Relaxed point defects in Ba3Mg2Bi4 (C2/m)

Each is one defect in a periodic cell, named by the atoms that it adds and removes. Nearby atoms may have rearranged, and its site needn't be the most stable one. Unless it was free, the lattice is the bulk crystal's, which may come from another functional.

One Mg vacancy (Ba18Bi24Mg11), relaxed in r2SCAN+rVV10:
53
Lattice="6.1454 -7.3913 7.3824 6.1454 7.3913 7.3824 6.3331 0 29.5341" pbc="T T T"
Bi 2.967 -2.451 5.881
Bi 2.967 2.451 5.881
Mg 2.827 0 7.56
Bi 5.07 0 9.641
Ba 6.974 -2.466 11.647
Ba 6.974 2.466 11.647
Bi 4.224 0 12.506
Bi 9.098 0 13.289
Mg 6.479 -4.945 14.58
Mg 6.47 0 14.585
Mg 6.479 4.945 14.58
Mg 8.988 -2.482 14.926
Mg 8.988 2.482 14.926
Bi 6.353 -2.468 16.211
Bi 6.353 2.468 16.211
Bi 11.219 -2.469 17.026
Bi 11.219 2.469 17.026
Ba 8.429 -4.919 17.929
Ba 8.479 0 17.885
Ba 8.429 4.919 17.929
Ba 13.159 0 18.965
Bi 10.363 -2.469 19.904
Bi 10.363 2.469 19.904
Bi 6.15 0 20.681
Ba 9.263 -4.965 22.172
Ba 9.33 0 22.179
Ba 9.263 4.965 22.172
Bi 12.5 0 23.652
Bi 8.265 -2.448 24.422
Bi 8.265 2.448 24.422
Ba 5.514 0 25.288
Ba 10.169 -4.95 26.389
Ba 10.169 4.95 26.389
Ba 10.225 0 26.587
Bi 7.39 -2.489 27.274
Bi 7.39 2.489 27.274
Bi 12.257 -2.538 28.091
Bi 12.257 2.538 28.091
Mg 9.646 -2.496 29.358
Mg 9.646 2.496 29.358
Mg 12.152 -4.943 29.703
Mg 12.152 4.943 29.703
Bi 9.531 0 30.899
Bi 14.31 0 31.833
Ba 11.669 -2.384 32.55
Ba 11.669 2.384 32.55
Bi 13.611 0 34.71
Mg 15.817 0 36.775
Ba 12.481 -2.456 36.912
Ba 12.481 2.456 36.912
Bi 15.669 -2.453 38.428
Bi 15.669 2.453 38.428
Ba 18.62 0 44.289
